Relaxed structures from a DFT study of gaseous AlEtCl2; name: dichloro(ethyl)aluminium

They can include metastable forms and fragments. An ion may have rearranged or come apart. Learned potentials proposed many of the starting structures.

The cation of AlEtCl2 (1 Al, 2 C, 2 Cl and 5 H atoms, charge +1, doublet), relaxed in ωB97X-D3(BJ):
10
pbc="F F F"
Al -0.238 0.52 -1.483
C -0.322 -0.14 1.087
C 0.811 -0.436 0.164
H -0.015 -0.577 2.06
H -1.257 -0.648 0.831
H -0.475 0.925 1.283
H 0.928 -1.449 -0.221
H 1.717 0.168 0.229
Cl 0.233 2.49 -1.516
Cl -1.383 -0.855 -2.433

The anion of AlEtCl2 (1 Al, 2 C, 2 Cl and 5 H atoms, charge -1, doublet), relaxed in ωB97X-D3(BJ):
10
pbc="F F F"
Al 0.255 0.652 -1.665
C -0.153 -0.301 1.104
C -0.072 -0.809 -0.343
H -0.333 -1.105 1.832
H 0.775 0.204 1.39
H -0.96 0.431 1.213
H -1.003 -1.324 -0.614
H 0.73 -1.553 -0.436
Cl -1.375 2.136 -1.414
Cl 2.135 1.669 -1.068
